Relaxed structures: I-42d MgGeP2(001) on Pm-3m KMgF3(100)

1 cell of MgGeP2(001) on 2 of KMgF3(100), with [100] along [011]; the film is strained by −2.8% and −2.8% in the plane and +3.7% along its normal. The learned potential PET-MAD placed the film on the substrate, for up to three pairs of terminations. DFT then relaxed up to 6 Å on each side of the interface, with the rest of the substrate held and the rest of the film rigid, and the same atoms of each slab alone.

The interface (30 F, 7 Ge, 10 K, 17 Mg and 14 P atoms), relaxed in r2SCAN+rVV10:
78
Lattice="3.95 3.95 0 -3.95 3.95 0 0 0 51.84" pbc="T T F"
F 1.971 1.975 6.619
F 1.971 5.925 6.619
K -0.001 3.949 6.694
K 3.949 3.949 6.694
F -0.002 1.975 8.614
Mg 1.972 1.975 8.598
F -1.976 3.95 8.615
F 1.974 3.95 8.615
F -0.002 5.925 8.614
Mg 1.972 5.925 8.598
F 1.973 1.975 10.591
K -0.003 3.946 10.603
F 1.973 5.925 10.591
K -0.003 7.896 10.603
Mg -1.975 1.975 12.577
F 0 1.975 12.577
Mg 1.975 1.975 12.577
F -1.975 3.95 12.577
F 1.975 3.95 12.577
F 0 5.925 12.577
K 0 0 14.552
F -1.975 1.975 14.552
F 1.975 1.975 14.552
K 0 3.95 14.552
Mg -1.975 1.975 16.527
F 0 1.975 16.527
Mg 1.975 1.975 16.527
F -1.975 3.95 16.527
F 1.975 3.95 16.527
F 0 5.925 16.527
K 0 0 18.502
F -1.975 1.975 18.502
F 1.975 1.975 18.502
K 0 3.95 18.502
F 1.976 3.954 20.405
F 0.003 1.982 20.506
Mg 1.98 1.999 20.498
F 0.002 5.934 20.479
Mg 1.975 5.913 20.482
F -1.975 3.956 20.557
K -0.016 3.971 22.434
K 0.013 0.018 22.454
F 2.024 2.183 22.506
F 1.951 5.719 22.466
F -1.993 3.941 24.093
F 0.008 2.114 24.309
Mg -1.952 2.042 24.4
Mg -1.964 5.864 24.494
F 0.038 5.933 24.485
F 2.216 4.112 25.21
P -2.484 4.789 26.792
Mg 2.805 3.995 27.112
Ge -0.45 3.873 27.537
P -1.743 5.826 28.554
P -1.342 2.038 28.7
Mg 0.464 5.649 29.913
Ge 0.429 1.723 30.137
P 0.557 3.631 31.432
P -3.601 3.741 31.411
Mg -1.521 3.719 32.802
Ge 2.428 3.718 32.803
P -1.634 1.635 34.173
P -1.41 5.801 34.175
Mg 0.452 1.745 35.546
Ge 0.453 5.694 35.55
P -3.388 3.607 36.92
P 0.345 3.83 36.922
Ge -1.522 3.718 38.294
Mg 2.429 3.719 38.294
P -1.421 1.84 39.643
P -1.587 5.589 39.689
Ge 0.444 1.761 40.988
Mg 0.509 5.628 41.111
P -3.556 3.859 42.371
P 0.456 3.528 42.534
Ge 2.51 3.198 43.554
Mg -1.652 3.972 44.034
P -0.695 5.968 45.212

The strained slab of I-42d MgGeP2(001) alone (7 Ge, 7 Mg and 14 P atoms), relaxed in r2SCAN+rVV10:
28
Lattice="3.95 3.95 0 -3.95 3.95 0 0 0 32" pbc="T T F"
P -2.415 4.926 6.692
Ge -0.448 3.919 7.557
Mg 3.191 4.028 7.579
P -1.752 5.839 8.575
P -1.352 2.143 8.833
Mg 0.438 5.659 9.993
Ge 0.449 1.79 10.227
P 0.595 3.679 11.531
P -3.575 3.785 11.48
Mg -1.487 3.775 12.887
Ge 2.462 3.774 12.889
P -1.601 1.691 14.259
P -1.376 5.858 14.26
Mg 0.486 1.801 15.631
Ge 0.487 5.75 15.635
P -3.354 3.663 17.005
P 0.378 3.886 17.008
Ge -1.488 3.774 18.38
Mg 2.463 3.775 18.379
P -1.388 1.897 19.728
P -1.553 5.645 19.774
Ge 0.478 1.817 21.073
Mg 0.543 5.684 21.196
P -3.522 3.915 22.457
P 0.489 3.584 22.619
Ge 2.543 3.254 23.639
Mg -1.619 4.028 24.119
P -0.661 6.024 25.297

The interface (30 F, 7 Ge, 10 K, 17 Mg and 14 P atoms), relaxed in r2SCAN+rVV10:
78
Lattice="3.95 3.95 0 -3.95 3.95 0 0 0 53.76" pbc="T T F"
F -0.003 1.976 6.801
F -1.984 3.95 6.801
F 1.966 3.95 6.801
F -0.003 5.926 6.801
Mg 1.971 1.976 6.911
Mg 1.971 5.926 6.911
F 1.974 1.975 8.85
K -0.003 3.949 8.795
K 3.947 3.949 8.795
F 1.974 5.925 8.85
Mg -1.974 1.976 10.831
F -0.002 1.975 10.822
Mg 1.976 1.976 10.831
F -1.979 3.951 10.823
F 1.971 3.95 10.823
F -0.002 5.925 10.822
K 0 0 12.811
F -1.975 1.975 12.811
F 1.975 1.975 12.811
K 0 3.95 12.811
Mg -1.975 1.975 14.786
F 0 1.975 14.786
Mg 1.975 1.975 14.786
F -1.975 3.95 14.786
F 1.975 3.95 14.786
F 0 5.925 14.786
K 0 0 16.761
F -1.975 1.975 16.761
F 1.975 1.975 16.761
K 0 3.95 16.761
Mg -1.975 1.975 18.736
F 0 1.975 18.736
Mg 1.975 1.975 18.736
F -1.975 3.95 18.736
F 1.975 3.95 18.736
F 0 5.925 18.736
K -0.005 3.947 20.713
K 3.945 3.946 20.716
F -1.973 5.921 20.729
F 1.964 5.922 20.729
F -0.009 1.968 22.69
Mg 1.961 1.969 22.729
F -1.985 3.944 22.711
F 1.966 3.942 22.706
F -0.011 5.918 22.725
Mg 1.969 5.916 22.729
K -0.017 3.945 24.6
K -0.008 7.879 24.639
F -1.957 1.957 24.705
F 1.923 1.971 24.717
P -0.236 5.73 27.623
Mg 1.688 2.843 28.665
Ge 0.981 6.516 29.223
P -2.677 4.642 30.196
P 1.629 4.686 30.406
Mg -0.577 4.604 31.616
Ge -0.462 0.701 31.778
P -0.381 2.582 33.106
P -0.577 6.678 33.074
Mg -2.453 2.68 34.465
Ge 1.496 2.679 34.466
P 1.384 4.546 35.836
P -2.342 4.762 35.837
Mg -0.48 0.706 37.208
Ge -0.479 4.654 37.212
P -0.587 2.791 38.585
P -0.37 6.518 38.583
Ge -2.454 2.679 39.957
Mg 1.497 2.68 39.956
P 1.596 4.751 41.306
P -2.519 4.55 41.352
Ge -0.488 0.722 42.651
Mg -0.423 4.588 42.773
P -0.538 6.77 44.034
P -0.477 2.489 44.197
Ge 1.578 2.159 45.216
Mg -2.584 2.933 45.696
P -1.627 4.928 46.874
